Relaxed structures from a DFT study of vanadium (V, which isn't a vacancy) on Si's site in Si3N4 (P63/m)

They can include metastable forms and reference structures, such as a clean host or a free molecule. Learned potentials proposed many of the starting structures, and made any amorphous part.

A periodic cell (N96Si71V, charge +1), relaxed in HSE06:
168
Lattice="0 -13.1593 0 11.3963 -6.5797 0 -3.7988 6.5797 11.6104" pbc="T T T"
N 8.618 -15.329 0.731
Si 5.385 -14.681 0.726
Si 10.021 -14.312 0.733
N 5.207 -12.957 0.727
N 1.374 -11.188 0.725
N 8.97 -11.191 0.733
Si -0.211 -10.489 0.724
Si 7.388 -10.494 0.725
N 0.001 -8.776 0.728
N 4.817 -8.75 0.712
N 7.6 -8.775 0.732
Si 1.588 -8.096 0.719
Si 9.192 -8.096 0.72
Si 6.224 -7.748 0.668
N 1.406 -6.376 0.724
N 8.993 -6.375 0.727
N 5.163 -4.597 0.714
Si 3.572 -3.9 0.719
N 1.019 -2.173 0.724
N 3.794 -2.19 0.727
Si 2.417 -1.149 0.722
Si 3.991 -9.265 2.14
N 6.191 -6.751 2.107
N 10.38 -17.572 2.178
Si 7.814 -15.816 2.181
N 6.22 -15.136 2.179
N 2.391 -13.362 2.175
N 9.997 -13.366 2.182
Si 5.175 -12.015 2.175
Si 2.203 -11.643 2.175
Si 9.812 -11.646 2.177
N 3.8 -10.969 2.177
N 6.574 -10.985 2.179
N 2.43 -8.541 2.175
N 10.028 -8.544 2.174
Si 1.378 -5.431 2.176
Si 8.977 -5.421 2.171
Si 6.005 -4.995 2.16
N 0.001 -4.388 2.178
N 2.778 -4.408 2.175
N 7.602 -4.375 2.181
Si 0.219 -2.677 2.173
N 8.619 -15.323 3.632
Si 5.386 -14.682 3.63
Si 10.025 -14.31 3.633
N 5.209 -12.957 3.629
N 1.375 -11.186 3.625
N 8.974 -11.21 3.631
Si -0.21 -10.487 3.627
Si 7.391 -10.54 3.63
N 0.003 -8.775 3.629
N 4.802 -8.759 3.628
N 7.618 -8.8 3.628
Si 1.589 -8.099 3.628
Si 9.225 -8.086 3.627
V 6.221 -7.681 3.628
N 1.41 -6.378 3.628
N 8.97 -6.376 3.627
N 5.166 -4.616 3.629
Si 3.573 -3.905 3.628
N 1.019 -2.174 3.625
N 3.797 -2.194 3.628
Si 2.419 -1.152 3.624
Si 5.176 -12.015 5.083
Si 2.202 -11.643 5.076
N 3.8 -10.969 5.079
N 6.575 -10.985 5.081
Si 3.991 -9.265 5.117
N 2.43 -8.541 5.082
N -1.4 -6.786 5.085
N 6.191 -6.751 5.149
Si 1.378 -5.431 5.081
Si 8.977 -5.421 5.084
Si -1.584 -5.067 5.086
Si 6.005 -4.995 5.097
N 0.001 -4.388 5.078
N 2.778 -4.408 5.081
N 7.602 -4.375 5.078
Si 0.219 -2.677 5.077
Si 7.815 -2.657 5.083
N -1.368 -1.965 5.079
N 6.22 -1.977 5.081
N 2.391 -0.203 5.072
N -1.017 2.167 5.076
N 8.617 -15.328 6.534
N 5.207 -12.957 6.532
N 1.373 -11.187 6.525
N 8.97 -11.192 6.53
Si -0.212 -10.488 6.53
Si 7.389 -10.495 6.535
N 0.001 -8.775 6.53
N 4.817 -8.75 6.545
N 7.6 -8.776 6.524
Si 1.588 -8.096 6.538
Si 9.192 -8.096 6.533
Si -1.375 -7.732 6.536
N 1.407 -6.376 6.533
N 8.992 -6.375 6.528
N 5.163 -4.597 6.544
Si 3.572 -3.9 6.536
N 1.019 -2.174 6.525
N 3.794 -2.19 6.529
Si 5.386 -1.522 6.534
Si 2.417 -1.149 6.522
Si 6.224 -7.748 6.588
Si 5.176 -12.007 7.983
N 3.798 -10.965 7.982
N 6.576 -10.985 7.982
Si 4.006 -9.253 8.001
N 2.426 -8.548 7.986
N -1.406 -6.783 7.984
N 6.188 -6.781 8.009
Si 1.375 -5.428 7.985
Si -1.591 -5.061 7.985
Si 6.004 -5.054 7.995
N -0.003 -4.386 7.98
N 2.774 -4.405 7.986
N 7.594 -4.385 7.98
Si 0.211 -2.674 7.975
Si 7.808 -2.67 7.984
N -1.373 -1.967 7.979
N 6.223 -1.97 7.982
N 2.389 -0.2 7.968
Si -2.424 1.154 7.983
Si 2.206 1.523 7.977
N -1.022 2.171 7.977
Si 7.384 -10.488 9.436
N -0.003 -8.773 9.434
N 4.817 -8.753 9.445
N 7.595 -8.774 9.434
Si 1.587 -8.1 9.438
Si -1.38 -7.731 9.434
N 1.406 -6.376 9.436
N -2.428 -4.609 9.433
N 5.167 -4.609 9.442
Si 3.583 -3.906 9.436
N 1.019 -2.173 9.423
N 3.796 -2.192 9.433
Si -2.211 -1.519 9.431
Si 5.388 -1.519 9.432
Si 2.419 -1.152 9.41
N -2.396 0.204 9.431
N 5.203 0.204 9.433
N 1.369 1.972 9.426
Si -0.217 2.674 9.429
N -2.781 4.407 9.433
Si 6.218 -7.733 9.456
Si 5.174 -12.005 10.882
N 3.795 -10.965 10.89
N 6.576 -10.988 10.886
Si 4.008 -9.251 10.893
N 2.424 -8.55 10.888
N -1.409 -6.782 10.884
N 6.192 -6.781 10.898
Si 1.377 -5.428 10.885
Si -1.592 -5.06 10.883
Si 6.006 -5.059 10.89
N -0.001 -4.386 10.885
N 2.777 -4.404 10.889
N 7.595 -4.385 10.885
Si 0.207 -2.674 10.867
Si 7.81 -2.672 10.882
N -1.373 -1.968 10.881
N 6.224 -1.967 10.884
N 2.389 -0.201 10.858
Si -2.425 1.152 10.882
Si 2.205 1.526 10.872
N -1.025 2.174 10.88

A periodic cell (N96Si71V, net moment 1 μB), relaxed in HSE06:
168
Lattice="0 -13.1593 0 11.3963 -6.5797 0 -3.7988 6.5797 11.6104" pbc="T T T"
N 8.615 -15.326 0.73
Si 5.387 -14.677 0.727
Si 10.02 -14.314 0.734
N 5.206 -12.954 0.726
N 1.369 -11.192 0.723
N 8.973 -11.189 0.736
Si -0.215 -10.492 0.725
Si 7.388 -10.488 0.729
N -0.004 -8.778 0.723
N 4.815 -8.754 0.715
N 7.601 -8.773 0.716
Si 1.585 -8.102 0.72
Si 9.192 -8.096 0.723
Si 6.218 -7.735 0.671
N 1.409 -6.378 0.723
N 9.002 -6.373 0.724
N 5.168 -4.573 0.705
Si 3.578 -3.895 0.718
N 1.028 -2.18 0.719
N 3.795 -2.184 0.726
Si 2.418 -1.147 0.722
N 6.205 -6.726 2.053
N 10.377 -17.572 2.178
Si 7.813 -15.815 2.182
N 6.224 -15.125 2.18
N 2.386 -13.363 2.175
N 10.004 -13.369 2.181
Si 5.176 -12.005 2.177
Si 2.207 -11.64 2.173
Si 9.816 -11.649 2.18
N 3.796 -10.97 2.166
N 6.583 -10.992 2.179
Si 3.998 -9.253 2.169
N 2.414 -8.555 2.168
N 10.052 -8.533 2.167
Si 1.385 -5.433 2.176
Si 8.969 -5.422 2.173
Si 6.009 -5.018 2.151
N 0.007 -4.391 2.176
N 2.784 -4.408 2.174
N 7.604 -4.367 2.18
Si 0.227 -2.679 2.17
N 8.618 -15.316 3.632
Si 5.388 -14.675 3.63
Si 10.027 -14.31 3.634
N 5.203 -12.952 3.629
N 1.373 -11.19 3.625
N 8.98 -11.23 3.632
Si -0.211 -10.489 3.627
Si 7.403 -10.518 3.63
N 0.002 -8.777 3.631
N 4.757 -8.763 3.629
N 7.684 -8.821 3.628
Si 1.594 -8.105 3.629
Si 9.236 -8.098 3.627
V 6.263 -7.664 3.629
N 1.417 -6.38 3.629
N 8.972 -6.378 3.628
N 5.176 -4.619 3.629
Si 3.589 -3.911 3.628
N 1.029 -2.183 3.625
N 3.802 -2.196 3.627
Si 2.423 -1.154 3.623
Si 5.176 -12.005 5.082
Si 2.207 -11.64 5.076
N 3.797 -10.97 5.09
N 6.584 -10.992 5.081
Si 3.998 -9.253 5.09
N 2.414 -8.554 5.09
N -1.392 -6.789 5.089
Si 1.385 -5.433 5.081
Si 8.969 -5.422 5.082
Si -1.581 -5.07 5.085
Si 6.009 -5.018 5.107
N 0.007 -4.391 5.08
N 2.785 -4.409 5.083
N 7.604 -4.366 5.08
Si 0.227 -2.68 5.08
Si 7.814 -2.655 5.081
N -1.345 -1.954 5.086
N 6.224 -1.965 5.08
N 2.386 -0.204 5.07
N -1.02 2.167 5.076
N 6.205 -6.726 5.204
N 8.615 -15.325 6.535
N 5.206 -12.954 6.532
N 1.369 -11.191 6.525
N 8.973 -11.191 6.529
Si -0.215 -10.49 6.529
Si 7.388 -10.489 6.532
N -0.003 -8.777 6.539
N 4.815 -8.754 6.544
N 7.601 -8.773 6.54
Si 1.585 -8.102 6.539
Si 9.192 -8.096 6.53
Si -1.375 -7.733 6.538
N 1.409 -6.378 6.535
N 9.002 -6.373 6.531
Si 3.579 -3.895 6.539
N 1.028 -2.181 6.53
N 3.795 -2.184 6.527
Si 5.388 -1.518 6.533
Si 2.418 -1.148 6.52
Si 6.218 -7.735 6.586
N 5.169 -4.573 6.554
Si 5.176 -12.006 7.982
N 3.796 -10.967 7.987
N 6.578 -10.987 7.982
Si 4.008 -9.253 7.993
N 2.424 -8.55 7.989
N -1.407 -6.782 7.986
N 6.182 -6.78 8.024
Si 1.377 -5.428 7.985
Si -1.592 -5.059 7.983
Si 6.002 -5.055 7.997
N -0.002 -4.388 7.98
N 2.775 -4.405 7.987
N 7.595 -4.385 7.984
Si 0.212 -2.675 7.977
Si 7.808 -2.671 7.982
N -1.371 -1.968 7.98
N 6.225 -1.965 7.983
N 2.385 -0.2 7.965
Si -2.424 1.153 7.983
Si 2.205 1.523 7.975
N -1.024 2.173 7.979
Si 7.382 -10.487 9.434
N -0.003 -8.771 9.437
N 4.816 -8.756 9.445
N 7.594 -8.773 9.439
Si 1.589 -8.099 9.438
Si -1.38 -7.73 9.435
N 1.407 -6.375 9.436
N -2.429 -4.608 9.432
N 5.168 -4.604 9.447
Si 3.583 -3.905 9.438
N 1.018 -2.177 9.425
N 3.796 -2.191 9.426
Si -2.211 -1.52 9.431
Si 5.388 -1.519 9.432
Si 2.416 -1.152 9.407
N -2.393 0.203 9.433
N 5.204 0.204 9.433
N 1.368 1.976 9.423
Si -0.217 2.675 9.429
N -2.78 4.407 9.432
Si 6.215 -7.733 9.46
N 2.383 -0.2 10.843
Si 5.173 -12.007 10.883
N 3.795 -10.967 10.888
N 6.575 -10.988 10.884
Si 4.007 -9.253 10.893
N 2.425 -8.546 10.889
N -1.412 -6.78 10.883
N 6.19 -6.781 10.902
Si 1.377 -5.426 10.886
Si -1.593 -5.057 10.882
Si 6.006 -5.058 10.894
N -0.002 -4.387 10.879
N 2.779 -4.406 10.889
N 7.596 -4.386 10.885
Si 0.209 -2.673 10.876
Si 7.811 -2.673 10.882
N -1.376 -1.972 10.88
N 6.228 -1.966 10.883
Si -2.422 1.152 10.883
Si 2.202 1.524 10.872
N -1.024 2.176 10.88

A periodic cell (N96Si71V, charge -1, net moment 2 μB), relaxed in HSE06:
168
Lattice="0 -13.1593 0 11.3963 -6.5797 0 -3.7988 6.5797 11.6104" pbc="T T T"
N 8.616 -15.323 0.729
Si 5.387 -14.677 0.727
Si 10.026 -14.32 0.732
N 5.2 -12.956 0.722
N 1.365 -11.197 0.721
N 8.976 -11.186 0.74
Si -0.219 -10.499 0.726
Si 7.386 -10.478 0.736
N -0.002 -8.786 0.72
N 4.818 -8.765 0.711
N 7.594 -8.764 0.709
Si 1.589 -8.109 0.721
Si 9.188 -8.095 0.726
Si 6.203 -7.708 0.677
N 1.414 -6.382 0.721
N 9.012 -6.371 0.721
N 5.176 -4.528 0.69
Si 3.581 -3.887 0.715
N 1.035 -2.187 0.713
N 3.792 -2.176 0.726
Si 2.416 -1.144 0.721
N 6.188 -6.678 1.991
Si 6.008 -5.022 2.141
N 10.372 -17.581 2.18
Si 7.815 -15.808 2.185
N 6.228 -15.111 2.179
N 2.376 -13.366 2.174
N 10.023 -13.378 2.176
Si 5.174 -12.006 2.175
Si 9.823 -11.661 2.179
Si 2.208 -11.64 2.171
N 3.793 -10.979 2.15
N 6.591 -11.015 2.178
Si 4.012 -9.254 2.183
N 2.413 -8.564 2.164
N 10.074 -8.521 2.158
Si 1.395 -5.436 2.176
Si 8.949 -5.428 2.175
N 0.014 -4.396 2.173
N 2.791 -4.408 2.172
N 7.605 -4.35 2.182
Si 0.234 -2.683 2.166
N 8.62 -15.3 3.632
Si 5.388 -14.673 3.63
Si 10.037 -14.312 3.636
N 5.193 -12.953 3.629
N 8.988 -11.288 3.633
N 1.372 -11.193 3.623
Si -0.214 -10.496 3.626
Si 7.422 -10.543 3.63
N 7.759 -8.9 3.626
N 0.006 -8.784 3.631
N 4.756 -8.801 3.629
Si 1.603 -8.114 3.629
Si 9.243 -8.122 3.626
V 6.333 -7.678 3.628
N 1.425 -6.385 3.628
N 8.948 -6.395 3.628
N 5.188 -4.595 3.629
Si 3.602 -3.913 3.628
N 1.036 -2.194 3.624
N 3.801 -2.194 3.626
Si 2.422 -1.157 3.621
Si 5.174 -12.007 5.083
Si 2.208 -11.641 5.075
N 3.793 -10.98 5.104
N 6.591 -11.015 5.082
Si 4.012 -9.255 5.075
N 2.413 -8.564 5.093
N -1.373 -6.798 5.096
Si 1.394 -5.436 5.081
Si 8.949 -5.427 5.08
Si -1.573 -5.081 5.086
Si 6.008 -5.021 5.118
N 0.013 -4.397 5.081
N 2.791 -4.409 5.084
N 7.606 -4.349 5.08
Si 0.233 -2.684 5.081
Si 7.815 -2.648 5.08
N 6.228 -1.951 5.081
N -1.323 -1.942 5.094
N 2.375 -0.207 5.067
N -1.025 2.159 5.073
N 6.188 -6.677 5.265
N 8.616 -15.32 6.537
N 5.201 -12.957 6.535
N 1.365 -11.195 6.523
N 8.974 -11.189 6.526
Si -0.219 -10.497 6.525
Si 7.385 -10.479 6.524
N -0.001 -8.785 6.545
N 4.818 -8.765 6.547
N 7.593 -8.764 6.544
Si 1.59 -8.108 6.537
Si 9.187 -8.096 6.526
Si -1.369 -7.739 6.543
N 1.413 -6.382 6.536
N 9.012 -6.371 6.534
Si 3.582 -3.888 6.542
N 1.035 -2.19 6.533
N 3.792 -2.177 6.525
Si 5.387 -1.518 6.533
Si 2.415 -1.146 6.517
Si 6.203 -7.707 6.579
N 5.177 -4.527 6.569
Si 5.176 -12.006 7.981
N 3.795 -10.97 7.992
N 6.579 -10.988 7.98
Si 4.012 -9.255 7.989
N 2.425 -8.552 7.991
N -1.405 -6.782 7.987
N 6.171 -6.775 8.042
Si 1.379 -5.429 7.983
Si -1.594 -5.058 7.98
Si 5.999 -5.052 7.998
N -0.003 -4.391 7.977
N 2.775 -4.404 7.989
N 7.596 -4.385 7.989
Si 0.21 -2.678 7.977
Si 7.807 -2.671 7.981
N -1.373 -1.97 7.979
N 6.228 -1.96 7.984
N 2.378 -0.199 7.96
Si -2.425 1.152 7.982
Si 2.204 1.524 7.973
N -1.026 2.175 7.98
Si 7.38 -10.485 9.431
N -0.003 -8.768 9.439
N 4.816 -8.761 9.447
N 7.593 -8.771 9.441
Si 1.591 -8.099 9.438
Si -1.381 -7.73 9.436
N 1.408 -6.375 9.435
N -2.431 -4.608 9.429
Si 3.583 -3.903 9.441
N 1.017 -2.182 9.422
N 3.794 -2.189 9.42
Si -2.211 -1.522 9.429
Si 5.387 -1.518 9.433
Si 2.41 -1.152 9.403
N -2.389 0.202 9.433
N 5.205 0.205 9.432
N 1.368 1.982 9.418
Si -0.216 2.677 9.428
N -2.78 4.407 9.431
Si 6.211 -7.732 9.462
N 5.169 -4.598 9.453
N 2.37 -0.196 10.824
Si 5.172 -12.008 10.884
N 3.795 -10.967 10.887
N 6.574 -10.988 10.882
Si 4.007 -9.255 10.894
N 2.428 -8.54 10.887
N -1.417 -6.779 10.881
N 6.192 -6.781 10.906
Si 1.378 -5.426 10.886
Si -1.594 -5.056 10.88
Si 6.004 -5.057 10.898
N -0.004 -4.39 10.871
N 2.781 -4.407 10.892
N 7.597 -4.389 10.886
Si 0.213 -2.675 10.88
Si 7.809 -2.675 10.881
N -1.376 -1.976 10.877
N 6.227 -1.966 10.882
Si -2.42 1.15 10.884
Si 2.199 1.527 10.872
N -1.025 2.178 10.878

A periodic cell (N96Si71V, charge +1), relaxed in DD-r2SCAN (24.8% exact exchange):
168
Lattice="0 -13.1054 0 11.3496 -6.5527 0 -3.7832 6.5527 11.5686" pbc="T T T"
N 8.581 -15.267 0.728
Si 5.363 -14.619 0.723
Si 9.979 -14.256 0.731
N 5.185 -12.902 0.724
N 1.37 -11.144 0.723
N 8.936 -11.146 0.73
Si 7.361 -10.452 0.723
Si -0.207 -10.447 0.722
N 0.002 -8.74 0.726
N 4.796 -8.716 0.71
N 7.569 -8.74 0.73
Si 1.581 -8.061 0.717
Si 9.154 -8.061 0.718
Si 6.197 -7.719 0.666
N 1.401 -6.347 0.721
N 8.956 -6.346 0.725
N 5.144 -4.58 0.712
Si 3.561 -3.884 0.717
N 1.013 -2.166 0.721
N 3.779 -2.181 0.724
Si 2.406 -1.147 0.72
Si 3.972 -9.228 2.133
N 6.167 -6.726 2.1
N 10.339 -17.499 2.171
Si 7.78 -15.751 2.173
N 6.193 -15.073 2.172
N 2.382 -13.311 2.168
N 9.956 -13.314 2.174
Si 5.156 -11.964 2.168
Si 2.195 -11.599 2.167
Si 9.774 -11.601 2.169
N 3.784 -10.924 2.169
N 6.55 -10.94 2.171
N 2.419 -8.506 2.168
N 9.986 -8.508 2.167
Si 1.374 -5.406 2.168
Si 8.942 -5.396 2.164
Si 5.981 -4.978 2.153
N 0.001 -4.37 2.17
N 2.769 -4.389 2.167
N 7.571 -4.357 2.173
Si 0.216 -2.666 2.165
N 8.582 -15.262 3.619
Si 5.364 -14.619 3.617
Si 9.983 -14.254 3.62
N 5.187 -12.902 3.617
N 8.94 -11.165 3.618
N 1.372 -11.142 3.613
Si 7.363 -10.499 3.617
Si -0.206 -10.445 3.614
N 7.589 -8.766 3.615
N 0.004 -8.74 3.617
N 4.781 -8.727 3.616
Si 1.582 -8.064 3.616
Si 9.188 -8.05 3.614
V 6.196 -7.653 3.616
N 1.405 -6.349 3.616
N 8.932 -6.348 3.615
N 5.147 -4.598 3.616
Si 3.561 -3.889 3.615
N 1.014 -2.167 3.612
N 3.782 -2.186 3.615
Si 2.408 -1.15 3.611
Si 5.156 -11.964 5.065
Si 2.195 -11.598 5.058
N 3.784 -10.924 5.062
N 6.55 -10.941 5.064
Si 3.972 -9.227 5.099
N 2.419 -8.506 5.064
N -1.393 -6.761 5.067
N 6.167 -6.726 5.131
Si 1.374 -5.407 5.063
Si 8.942 -5.396 5.066
Si -1.576 -5.049 5.068
Si 5.981 -4.978 5.079
N 0.001 -4.37 5.06
N 2.769 -4.389 5.063
N 7.571 -4.357 5.06
Si 0.215 -2.666 5.059
Si 7.78 -2.645 5.065
N -1.364 -1.955 5.061
N 6.193 -1.967 5.063
N 2.382 -0.205 5.054
N -1.011 2.16 5.058
N 8.58 -15.267 6.511
N 5.185 -12.902 6.509
N 1.37 -11.142 6.502
N 8.936 -11.148 6.507
Si 7.362 -10.453 6.512
Si -0.208 -10.446 6.507
N 0.002 -8.739 6.507
N 4.796 -8.717 6.521
N 7.569 -8.74 6.501
Si 1.58 -8.061 6.515
Si 9.154 -8.06 6.51
Si -1.371 -7.703 6.513
N 1.401 -6.348 6.51
N 8.956 -6.347 6.505
N 5.144 -4.58 6.52
Si 3.561 -3.885 6.513
N 1.013 -2.166 6.502
N 3.779 -2.181 6.505
Si 5.363 -1.513 6.511
Si 2.406 -1.147 6.499
Si 6.197 -7.719 6.565
Si 0.207 -2.663 7.946
N 2.38 -0.202 7.94
Si 2.198 1.513 7.948
N -1.015 2.163 7.949
Si 5.157 -11.956 7.955
N 3.783 -10.921 7.954
N 6.552 -10.939 7.954
Si 3.987 -9.215 7.973
N 2.414 -8.512 7.958
N -1.4 -6.758 7.956
N 6.163 -6.756 7.98
Si 1.371 -5.404 7.957
Si -1.584 -5.043 7.956
Si 5.981 -5.036 7.967
N -0.002 -4.369 7.952
N 2.765 -4.386 7.958
N 7.563 -4.367 7.951
Si 7.774 -2.659 7.955
N -1.37 -1.958 7.951
N 6.195 -1.961 7.954
Si -2.412 1.151 7.955
Si 7.357 -10.446 9.402
N -0.002 -8.737 9.4
N 4.796 -8.719 9.411
N 7.564 -8.738 9.4
Si 1.58 -8.064 9.404
Si -1.376 -7.702 9.401
Si 6.191 -7.704 9.423
N 1.4 -6.348 9.402
N -2.416 -4.591 9.4
N 5.148 -4.591 9.408
Si 3.571 -3.891 9.402
N 1.013 -2.166 9.389
N 3.781 -2.183 9.399
Si -2.202 -1.51 9.397
Si 5.365 -1.511 9.399
Si 2.407 -1.15 9.377
N -2.386 0.205 9.398
N 5.182 0.206 9.4
N 1.366 1.963 9.392
Si -0.213 2.662 9.396
N -2.771 4.388 9.4
Si 5.155 -11.954 10.844
N 6.552 -10.942 10.848
N 2.412 -8.514 10.849
N -1.403 -6.757 10.845
Si 1.373 -5.404 10.846
Si -1.585 -5.042 10.844
N -0.001 -4.368 10.846
N 2.768 -4.385 10.85
N 7.564 -4.368 10.846
Si 0.204 -2.663 10.828
Si 7.775 -2.661 10.844
N -1.369 -1.959 10.842
N 6.197 -1.958 10.845
N 2.379 -0.203 10.82
Si -2.412 1.15 10.843
Si 2.197 1.516 10.834
N -1.018 2.166 10.841
N 3.78 -10.921 10.851
Si 3.989 -9.212 10.854
N 6.167 -6.756 10.859
Si 5.983 -5.041 10.851

A periodic cell (N96Si71V, net moment 1 μB), relaxed in DD-r2SCAN (24.8% exact exchange):
168
Lattice="0 -13.1054 0 11.3496 -6.5527 0 -3.7832 6.5527 11.5686" pbc="T T T"
N 8.578 -15.265 0.728
Si 5.364 -14.615 0.725
Si 9.978 -14.258 0.731
N 5.184 -12.899 0.724
N 1.366 -11.148 0.721
N 8.939 -11.144 0.733
Si -0.211 -10.45 0.722
Si 7.36 -10.446 0.727
N -0.004 -8.743 0.721
N 4.793 -8.72 0.712
N 7.57 -8.737 0.713
Si 1.578 -8.067 0.717
Si 9.154 -8.061 0.721
Si 6.191 -7.706 0.668
N 1.403 -6.35 0.72
N 8.965 -6.345 0.722
N 5.149 -4.556 0.702
Si 3.566 -3.88 0.716
N 1.022 -2.173 0.716
N 3.779 -2.175 0.724
Si 2.407 -1.145 0.72
N 6.18 -6.7 2.043
Si 5.985 -5 2.143
N 10.336 -17.5 2.171
Si 7.779 -15.75 2.175
N 6.196 -15.062 2.172
N 2.377 -13.312 2.167
N 9.963 -13.317 2.173
Si 5.157 -11.954 2.169
Si 2.199 -11.596 2.166
Si 9.777 -11.604 2.172
N 3.781 -10.926 2.158
N 6.558 -10.946 2.172
Si 3.979 -9.216 2.161
N 2.401 -8.519 2.16
N 10.009 -8.497 2.159
Si 1.382 -5.409 2.169
Si 8.933 -5.398 2.166
N 0.007 -4.374 2.168
N 2.775 -4.39 2.167
N 7.572 -4.349 2.173
Si 0.224 -2.668 2.163
N 8.581 -15.254 3.619
Si 5.365 -14.613 3.617
Si 9.985 -14.254 3.622
N 5.181 -12.898 3.616
N 8.945 -11.186 3.619
N 1.37 -11.146 3.612
Si 7.375 -10.477 3.617
Si -0.208 -10.448 3.614
N 7.655 -8.787 3.615
N 0.002 -8.742 3.618
N 4.735 -8.731 3.616
Si 1.586 -8.071 3.616
Si 9.198 -8.063 3.614
V 6.237 -7.633 3.616
N 1.411 -6.352 3.616
N 8.933 -6.351 3.615
N 5.158 -4.603 3.616
Si 3.578 -3.896 3.616
N 1.023 -2.176 3.612
N 3.786 -2.187 3.614
Si 2.411 -1.153 3.61
Si 5.157 -11.955 5.064
Si 2.198 -11.596 5.058
N 3.781 -10.926 5.072
N 6.558 -10.946 5.063
Si 3.979 -9.216 5.072
N 2.402 -8.519 5.072
N -1.386 -6.764 5.071
Si 1.381 -5.409 5.063
Si 8.933 -5.398 5.064
Si -1.573 -5.052 5.067
Si 5.986 -4.999 5.09
N 0.007 -4.374 5.062
N 2.776 -4.39 5.065
N 7.573 -4.348 5.062
Si 0.223 -2.669 5.062
Si 7.779 -2.644 5.063
N 6.197 -1.956 5.062
N -1.341 -1.945 5.068
N 2.376 -0.206 5.052
N -1.014 2.159 5.058
N 6.18 -6.699 5.189
N 8.578 -15.264 6.511
N 5.184 -12.899 6.509
N 1.365 -11.147 6.502
N 8.938 -11.147 6.506
Si -0.211 -10.449 6.506
Si 7.36 -10.447 6.509
N -0.003 -8.742 6.516
N 4.793 -8.721 6.521
N 7.569 -8.738 6.516
Si 1.578 -8.067 6.515
Si 9.153 -8.061 6.507
Si -1.371 -7.704 6.515
N 1.403 -6.35 6.512
N 8.965 -6.345 6.508
N 5.15 -4.555 6.531
Si 3.567 -3.88 6.515
N 1.022 -2.175 6.507
N 3.78 -2.176 6.504
Si 5.365 -1.509 6.509
Si 2.406 -1.146 6.497
Si 6.191 -7.706 6.563
Si 0.208 -2.665 7.949
N 2.376 -0.202 7.937
Si 2.197 1.514 7.947
Si 5.156 -11.955 7.954
N 3.781 -10.923 7.958
N 6.553 -10.941 7.953
Si 3.988 -9.215 7.964
N 2.411 -8.515 7.961
N -1.401 -6.757 7.957
N 6.157 -6.755 7.996
Si 1.373 -5.404 7.956
Si -1.584 -5.042 7.955
Si 5.979 -5.037 7.969
N -0.002 -4.371 7.951
N 2.766 -4.386 7.959
N 7.564 -4.368 7.956
Si 7.773 -2.66 7.954
N -1.368 -1.959 7.952
N 6.197 -1.957 7.954
Si -2.412 1.15 7.955
N -1.017 2.165 7.951
Si 7.355 -10.445 9.4
N -0.003 -8.735 9.403
N 4.794 -8.723 9.411
N 7.563 -8.737 9.405
Si 1.581 -8.064 9.405
Si -1.377 -7.701 9.401
Si 6.187 -7.704 9.426
N 1.401 -6.347 9.402
N -2.417 -4.591 9.398
N 5.149 -4.587 9.413
Si 3.571 -3.89 9.404
N 1.012 -2.17 9.391
N 3.78 -2.183 9.392
Si -2.202 -1.512 9.397
Si 5.365 -1.51 9.399
Si 2.404 -1.15 9.373
N -2.383 0.204 9.399
N 5.182 0.205 9.399
N 1.364 1.966 9.389
Si -0.213 2.663 9.395
N -2.771 4.387 9.398
Si 5.154 -11.956 10.844
N 3.779 -10.922 10.849
N 6.55 -10.942 10.845
N 2.413 -8.51 10.85
N -1.406 -6.755 10.844
Si 1.373 -5.402 10.847
Si -1.585 -5.04 10.843
N -0.002 -4.37 10.84
N 7.565 -4.369 10.846
Si 0.205 -2.663 10.837
Si 7.776 -2.662 10.843
N -1.372 -1.963 10.841
N 6.2 -1.957 10.844
N 2.373 -0.202 10.804
Si -2.41 1.149 10.844
Si 2.194 1.515 10.833
N -1.018 2.168 10.841
Si 3.988 -9.215 10.854
N 6.165 -6.756 10.863
Si 5.982 -5.04 10.855
N 2.769 -4.387 10.85
